Relaxed structures: Fm-3m Al(111) on P-3m1 CaCd2As2(0001)

7 cells of Al(111) on 3 of CaCd2As2(0001), with [2-31] along [1-100]; the film is strained by +2.4% and +2.4% in the plane and −1.7% along its normal. The learned potential PET-MAD placed the film on the substrate, for up to three pairs of terminations. DFT then relaxed up to 6 Å on each side of the interface, with the rest of the substrate held and the rest of the film rigid, and the same atoms of each slab alone.

The interface (Al42As24Ca12Cd24), relaxed in r2SCAN+rVV10:
102
Lattice="0 7.617 0 -6.5965 -3.8085 0 0 0 53.76" pbc="T T F"
Cd -4.399 -2.537 6.808
Cd -2.201 1.271 6.808
Cd -0.002 5.08 6.808
As -2.203 -1.268 7.378
As -4.402 2.54 7.378
As -0.004 2.54 7.378
Ca -6.595 -3.804 9.182
Ca -4.396 0.005 9.182
Ca -2.197 3.813 9.182
As -4.398 -2.539 10.863
As -2.2 1.27 10.863
As -0.001 5.078 10.863
Cd -2.199 -1.269 11.775
Cd -4.398 2.539 11.775
Cd 0 2.539 11.775
Cd -4.398 -2.539 13.681
Cd -2.199 1.27 13.681
Cd 0 5.078 13.681
As -2.199 -1.269 14.619
As -4.398 2.539 14.619
As 0 2.539 14.619
Ca -4.398 0 16.305
Ca 0 0 16.305
Ca -2.199 3.809 16.305
As -4.398 -2.539 17.992
As -2.199 1.27 17.992
As 0 5.078 17.992
Cd -2.199 -1.269 18.93
Cd -4.398 2.539 18.93
Cd 0 2.539 18.93
Cd -4.398 -2.539 20.836
Cd -2.199 1.27 20.836
Cd 0 5.078 20.836
As -2.199 -1.269 21.774
As -4.398 2.539 21.774
As 0 2.539 21.774
Ca -4.398 0 23.46
Ca 0 0 23.46
Ca -2.199 3.809 23.46
As -4.398 -2.539 25.147
As -2.199 1.27 25.147
As 0 5.078 25.147
Cd -2.199 -1.269 26.085
Cd -4.398 2.539 26.085
Cd 0 2.539 26.085
Cd -4.398 -2.539 27.991
Cd -2.199 1.27 27.991
Cd 0 5.078 27.991
As -6.594 -1.273 28.912
As -2.201 -1.269 28.911
As -4.394 2.542 28.911
Ca -4.42 -0.011 30.59
Ca -6.571 3.793 30.59
Ca -2.193 3.836 30.59
As -2.195 1.272 32.101
As -6.59 1.269 32.258
As -4.393 -2.537 32.519
Cd -2.092 -1.142 33.199
Cd -4.332 2.39 33.203
Cd -0.158 2.563 33.209
Al -4.38 5.083 35.097
Al -3.435 0.162 35.688
Al -0.592 0.75 35.69
Al -2.533 2.922 35.696
Al -6.213 -0.34 35.778
Al -5.367 2.391 35.779
Al -1.563 5.576 35.771
Al -5.946 -2.012 37.968
Al -3.159 -1.476 37.961
Al -4.996 0.739 38.03
Al -2.197 1.256 37.992
Al -4.08 3.462 37.969
Al -1.253 3.957 38.023
Al -0.347 6.72 38.027
Al -4.717 -0.926 40.294
Al -1.89 -0.381 40.294
Al -3.775 1.795 40.294
Al -0.948 2.339 40.294
Al -5.659 3.971 40.294
Al -2.832 4.515 40.294
Al -0.005 5.059 40.294
Al -6.288 -0.381 42.551
Al -3.461 0.162 42.551
Al -0.633 0.707 42.551
Al -5.345 2.339 42.551
Al -2.518 2.883 42.551
Al -4.403 5.059 42.551
Al -1.576 5.603 42.551
Al -5.972 -2.016 44.804
Al -3.145 -1.472 44.804
Al -5.03 0.705 44.804
Al -2.203 1.249 44.804
Al -4.088 3.425 44.804
Al -1.261 3.969 44.804
Al -0.318 6.689 44.804
Al -4.712 -0.924 47.089
Al -1.885 -0.38 47.089
Al -3.77 1.797 47.089
Al -0.943 2.341 47.089
Al -5.654 3.973 47.089
Al -2.827 4.517 47.089
Al 0 5.061 47.089

The strained slab of Fm-3m Al(111) alone (Al42), relaxed in r2SCAN+rVV10:
42
Lattice="0 7.617 0 -6.5965 -3.8085 0 0 0 25.6" pbc="T T F"
Al -4.362 -2.517 7.077
Al -6.247 -0.341 7.077
Al -3.419 0.203 7.077
Al -0.592 0.747 7.077
Al -5.304 2.379 7.077
Al -2.477 2.923 7.077
Al -1.535 5.644 7.077
Al -5.949 -1.985 9.386
Al -3.122 -1.441 9.386
Al -5.006 0.735 9.386
Al -2.179 1.279 9.386
Al -4.064 3.455 9.386
Al -1.237 3.999 9.386
Al -0.294 6.72 9.386
Al -4.695 -0.905 11.672
Al -1.868 -0.36 11.672
Al -6.58 1.272 11.672
Al -3.752 1.816 11.672
Al -0.925 2.36 11.672
Al -5.637 3.992 11.672
Al -2.81 4.536 11.672
Al -6.265 -0.361 13.929
Al -3.438 0.184 13.929
Al -0.611 0.728 13.929
Al -5.323 2.36 13.929
Al -2.496 2.904 13.929
Al -4.381 5.08 13.929
Al -1.554 5.624 13.929
Al -5.95 -1.995 16.182
Al -3.123 -1.451 16.182
Al -5.008 0.726 16.182
Al -2.181 1.27 16.182
Al -4.065 3.446 16.182
Al -1.238 3.99 16.182
Al -0.296 6.71 16.182
Al -4.69 -0.903 18.468
Al -1.863 -0.359 18.468
Al -6.574 1.274 18.468
Al -3.747 1.818 18.468
Al -0.92 2.362 18.468
Al -5.632 3.994 18.468
Al -2.805 4.538 18.468
